Relaxed surfaces of Ni2As (P-62m)

Miller indices refer to the conventional cell with roughly a = 6.1 Å, c = 3.5 Å. A slab's termination, or an adsorbate's site, needn't be the most stable one. Unless it was free, the lattice is the bulk crystal's, which may come from another functional.

A (0001) slab with C added as an adsorbate (9 As, 1 C and 18 Ni atoms), relaxed in RPBE with the first 18 atoms held:
28
Lattice="6.1846 0 0 -3.0923 5.3561 0 0 0 22.7806" pbc="T T F"
As 3.092 1.785 5.659
As 0 3.571 5.659
Ni 1.643 0 5.938
Ni -0.821 1.423 5.938
Ni 2.271 3.933 5.938
As 0 0 7.509
Ni 3.711 0 7.52
Ni 1.237 2.142 7.52
Ni -1.855 3.214 7.52
Ni 1.599 0 9.26
Ni -0.799 1.385 9.26
As 3.092 1.785 9.26
As 0 3.571 9.26
Ni 2.293 3.971 9.26
As 0 0 11.02
Ni 3.721 0 11.02
Ni 1.232 2.134 11.02
Ni -1.86 3.222 11.02
As 0 3.571 12.458
Ni 1.645 0.186 12.762
Ni 5.201 1.331 12.762
Ni 2.431 3.839 12.762
As 3.092 1.785 13.951
Ni 0.796 2.282 14.364
Ni -1.514 3.526 14.364
Ni 0.718 4.904 14.364
As 0 0 14.69
C 0 3.57 15.346

A (0001) slab with C added as an adsorbate (9 As, 1 C and 18 Ni atoms), relaxed in RPBE with the first 18 atoms held:
28
Lattice="6.1846 0 0 -3.0923 5.3561 0 0 0 22.7806" pbc="T T F"
As 3.092 1.785 5.659
As 0 3.571 5.659
Ni 1.643 0 5.938
Ni -0.821 1.423 5.938
Ni 2.271 3.933 5.938
As 0 0 7.509
Ni 3.711 0 7.52
Ni 1.237 2.142 7.52
Ni -1.855 3.214 7.52
Ni 1.599 0 9.26
Ni -0.799 1.385 9.26
As 3.092 1.785 9.26
As 0 3.571 9.26
Ni 2.293 3.971 9.26
As 0 0 11.02
Ni 3.721 0 11.02
Ni 1.232 2.134 11.02
Ni -1.86 3.222 11.02
Ni 2.253 3.902 12.552
As 3.134 1.657 12.738
As -0.132 3.543 12.738
Ni 1.505 0.019 12.942
Ni -0.736 1.313 12.942
Ni 1.364 2.362 14.293
Ni 3.986 3.278 14.261
Ni 0.846 5.091 14.261
C 2.293 3.972 14.649
As 0.18 0.312 15.097

A (0001) slab with C added as an adsorbate (9 As, 1 C and 18 Ni atoms), relaxed in RPBE with the first 18 atoms held:
28
Lattice="6.1846 0 0 -3.0923 5.3561 0 0 0 22.7806" pbc="T T F"
As 0 0 5.545
Ni 3.829 0 6.091
Ni 1.178 2.04 6.091
Ni -1.915 3.316 6.091
Ni 1.578 0 7.539
Ni -0.789 1.366 7.539
As 3.092 1.785 7.463
As 0 3.571 7.463
Ni 2.304 3.99 7.539
As 0 0 9.26
Ni 3.721 0 9.26
Ni 1.232 2.134 9.26
Ni -1.86 3.222 9.26
Ni 1.599 0 11.02
Ni -0.799 1.385 11.02
As 3.092 1.785 11.02
As 0 3.571 11.02
Ni 2.293 3.971 11.02
As 0 0 12.726
Ni 3.712 0 12.815
Ni 1.236 2.141 12.815
Ni -1.856 3.215 12.815
Ni 1.541 0 14.527
Ni -0.771 1.335 14.527
Ni 2.322 4.021 14.527
As 3.092 1.785 14.635
As 0 3.571 14.635
C 0 0 15.483

A (0001) slab (9 As and 18 Ni atoms), relaxed in RPBE with the first 18 atoms held:
27
Lattice="6.1846 0 0 -3.0923 5.3561 0 0 0 22.7806" pbc="T T F"
As 3.092 1.785 5.659
As 0 3.571 5.659
Ni 1.643 0 5.938
Ni -0.821 1.423 5.938
Ni 2.271 3.933 5.938
As 0 0 7.509
Ni 3.711 0 7.52
Ni 1.237 2.142 7.52
Ni -1.855 3.214 7.52
Ni 1.599 0 9.26
Ni -0.799 1.385 9.26
As 3.092 1.785 9.26
As 0 3.571 9.26
Ni 2.293 3.971 9.26
As 0 0 11.02
Ni 3.721 0 11.02
Ni 1.232 2.134 11.02
Ni -1.86 3.222 11.02
Ni 1.578 0.005 12.74
Ni 5.391 1.365 12.74
Ni 2.307 3.987 12.74
As 3.092 1.785 12.83
As 0 3.571 12.803
Ni 1.166 2.046 14.189
Ni -1.904 3.323 14.189
Ni 0.737 5.343 14.188
As 0 0 14.729
